Relaxed structures: Pm-3m Ni3Ge(100) on Pm-3n W(100)

2 cells of Ni3Ge(100) on 1 of W(100), with [01-1] along [010]; the film is strained by +1.1% and +1.1% in the plane and −1.0% along its normal. The learned potential PET-MAD placed the film on the substrate, for up to three pairs of terminations. DFT then relaxed up to 6 Å on each side of the interface, with the rest of the substrate held and the rest of the film rigid, and the same atoms of each slab alone.

The interface (8 Ge, 24 Ni and 20 W atoms), relaxed in r2SCAN+rVV10:
52
Lattice="5.037 0 0 0 5.037 0 0 0 38.4" pbc="T T F"
W 5.032 2.516 6.642
W 0.002 0 7.606
W 2.521 1.248 7.845
W 2.522 3.786 7.846
W 0 2.517 9.022
W 1.252 0 10.271
W 2.519 2.519 10.293
W 3.79 5.035 10.272
W 0.001 2.517 11.558
W 0 0 12.798
W 2.519 1.259 12.798
W 2.519 3.778 12.798
W 0 2.518 14.134
W 2.518 2.514 15.292
W 1.253 5.033 15.295
W 3.782 5.033 15.296
W 5.036 2.499 16.759
W 2.517 1.257 17.706
W 2.517 3.786 17.712
W 5.035 5.005 17.795
Ni 1.206 2.568 19.493
Ni 3.825 2.568 19.495
Ni 1.287 0.051 19.812
Ni 3.746 0.052 19.813
Ni 2.516 1.417 21.413
Ge 5.035 1.353 21.405
Ge 2.516 3.763 21.374
Ni 5.035 3.762 21.428
Ni 1.263 0.079 23.099
Ni 3.769 0.079 23.099
Ni 1.255 2.6 23.179
Ni 3.777 2.6 23.179
Ni 2.516 1.341 24.88
Ge 5.035 1.341 24.88
Ge 2.516 3.859 24.88
Ni 5.035 3.859 24.88
Ni 1.257 0.081 26.623
Ni 3.775 0.081 26.623
Ni 1.257 2.6 26.623
Ni 3.775 2.6 26.623
Ge 5.036 1.34 28.337
Ge 2.517 3.858 28.337
Ni 2.515 1.342 28.36
Ni 5.034 3.86 28.36
Ni 1.258 0.081 30.099
Ni 3.775 0.082 30.098
Ni 1.257 2.601 30.098
Ni 3.776 2.6 30.099
Ni 2.519 1.342 31.792
Ge 5.036 1.34 31.784
Ni 0 3.86 31.792
Ge 2.518 3.859 31.784

The slab of Pm-3n W(100) alone (20 W atoms), relaxed in r2SCAN+rVV10:
20
Lattice="5.037 0 0 0 5.037 0 0 0 25.6" pbc="T T F"
W 5.032 2.516 7.262
W 0.002 0 8.225
W 2.521 1.248 8.465
W 2.522 3.786 8.466
W 0 2.517 9.641
W 1.252 0 10.891
W 2.519 2.519 10.913
W 3.79 5.035 10.891
W 0.001 2.517 12.178
W 0 0 13.417
W 2.519 1.259 13.417
W 2.519 3.778 13.417
W 0 2.519 14.731
W 1.247 0 15.913
W 3.79 0 15.913
W 2.519 2.519 15.898
W 0 2.518 17.384
W 2.518 1.244 18.263
W 2.518 3.792 18.263
W 0 0 18.381

The strained slab of Pm-3m Ni3Ge(100) alone (8 Ge and 24 Ni atoms), relaxed in r2SCAN+rVV10:
32
Lattice="5.037 0 0 0 5.037 0 0 0 25.6" pbc="T T F"
Ni 1.254 0.041 6.786
Ni 3.773 0.039 6.786
Ni 1.256 2.56 6.786
Ni 3.775 2.557 6.786
Ge 5.033 1.299 8.399
Ge 2.514 3.818 8.398
Ni 2.514 1.299 8.453
Ni 5.033 3.818 8.453
Ni 1.256 0.039 10.163
Ni 3.774 0.04 10.163
Ni 1.255 2.558 10.164
Ni 3.773 2.559 10.163
Ni 2.514 1.299 11.897
Ge 5.033 1.299 11.897
Ge 2.514 3.817 11.897
Ni 5.033 3.817 11.897
Ni 1.255 0.039 13.641
Ni 3.774 0.039 13.641
Ni 1.255 2.558 13.641
Ni 3.774 2.558 13.641
Ni 2.514 1.3 15.377
Ge 5.034 1.298 15.355
Ge 2.516 3.817 15.355
Ni 5.032 3.818 15.377
Ni 1.256 0.039 17.116
Ni 3.774 0.04 17.115
Ni 1.255 2.559 17.115
Ni 3.775 2.558 17.116
Ni 2.517 1.3 18.809
Ge 5.035 1.298 18.801
Ge 2.516 3.817 18.801
Ni 5.036 3.818 18.809

The interface (8 Ge, 24 Ni and 20 W atoms), relaxed in r2SCAN+rVV10:
52
Lattice="5.037 0 0 0 5.037 0 0 0 38.4" pbc="T T F"
W 2.52 2.518 6.926
W 3.787 0.003 7.047
W 1.271 5.031 7.05
W 0 2.517 7.91
W 0.002 0 9.384
W 2.518 1.267 9.378
W 2.521 3.767 9.377
W 0.001 2.519 10.551
W 1.259 0 11.853
W 3.778 0 11.853
W 2.519 2.519 11.853
W 0 2.519 13.048
W 0.002 0 14.362
W 2.518 1.268 14.434
W 2.519 3.768 14.434
W 0.001 2.518 15.518
W 1.242 0 16.903
W 3.801 5.036 16.889
W 2.513 2.518 17.134
W 5.028 2.517 17.933
Ni 3.674 1.179 19.345
Ni 3.677 3.86 19.345
Ni 1.329 1.176 19.355
Ni 1.332 3.856 19.354
Ge 2.504 2.517 21.102
Ni 5.018 2.518 21.072
Ge 5.021 5.036 21.092
Ni 2.507 5.036 21.219
Ni 1.234 1.268 22.867
Ni 3.773 1.268 22.87
Ni 1.234 3.766 22.867
Ni 3.773 3.766 22.87
Ge 2.503 2.517 24.606
Ni 5.022 2.517 24.606
Ni 2.503 5.036 24.606
Ge 5.022 5.036 24.606
Ni 1.244 1.258 26.349
Ni 3.763 1.258 26.349
Ni 1.244 3.777 26.349
Ni 3.763 3.777 26.349
Ni 2.503 0 28.086
Ge 2.505 2.517 28.063
Ni 5.021 2.518 28.086
Ge 5.023 5.035 28.063
Ni 1.244 1.259 29.824
Ni 3.763 1.258 29.825
Ni 1.245 3.776 29.825
Ni 3.763 3.777 29.824
Ni 2.506 0 31.518
Ge 2.505 2.517 31.509
Ni 5.024 2.518 31.518
Ge 5.024 5.035 31.509

The slab of Pm-3n W(100) alone (20 W atoms), relaxed in r2SCAN+rVV10:
20
Lattice="5.037 0 0 0 5.037 0 0 0 25.6" pbc="T T F"
W 2.52 2.518 7.264
W 3.787 0.003 7.385
W 1.271 5.031 7.388
W 0 2.517 8.248
W 0.002 0 9.722
W 2.518 1.267 9.717
W 2.521 3.767 9.716
W 0.001 2.519 10.889
W 1.259 0 12.192
W 3.778 0 12.192
W 2.519 2.519 12.192
W 0 2.518 13.402
W 0 0 14.686
W 2.519 1.263 14.741
W 2.519 3.773 14.74
W 0 2.518 15.957
W 1.251 0 17.177
W 3.786 0 17.176
W 2.519 2.518 17.333
W 0.001 2.518 18.337
